Relaxed point defects in C8Sc3Nb6 (P-31m)

Each is one defect in a periodic cell, named by the atoms that it adds and removes. Nearby atoms may have rearranged, and its site needn't be the most stable one. Unless it was free, the lattice is the bulk crystal's, which may come from another functional.

One interstitial H atom (C16HNb12Sc6), relaxed in r2SCAN with the lattice free:
35
Lattice="0 0 -15.6996 -2.7725 -4.8021 -15.6996 -2.7725 4.8021 -15.6996" pbc="T T T"
Nb -5.53 0.002 -43.058
Nb -4.602 -1.601 -40.581
Nb -4.606 1.608 -40.581
C -5.53 0.002 -39.258
C -4.608 -1.599 -36.701
C -4.605 1.602 -36.701
Nb -5.53 0.002 -35.458
C -3.684 -3.183 -34.129
C -3.668 -0.004 -34.129
C -3.695 3.194 -34.129
Sc -4.651 -1.541 -32.852
Sc -4.633 1.536 -32.852
C -5.53 0.002 -31.409
Sc -3.655 -3.266 -29.965
Sc -3.754 0.013 -29.965
Sc -3.637 3.261 -29.965
C -4.594 -1.608 -28.688
C -4.604 1.619 -28.688
Nb -2.758 -1.598 -27.408
Nb -2.758 1.603 -27.396
C -3.684 -3.2 -26.116
C -3.682 0.004 -26.116
C -3.68 3.203 -26.116
Nb -1.838 0 -24.882
C -2.758 -1.598 -23.559
C -2.758 1.603 -23.559
Nb -3.682 -3.194 -22.236
Nb -3.678 0 -22.236
Nb -3.686 3.201 -22.236
C -1.834 0.004 -21.001
Nb -2.758 -1.598 -19.709
Nb -2.758 1.603 -19.721
Sc -1.762 0.013 -17.153
H -2.758 -1.598 -15.709
C -1.848 -0.004 -12.988
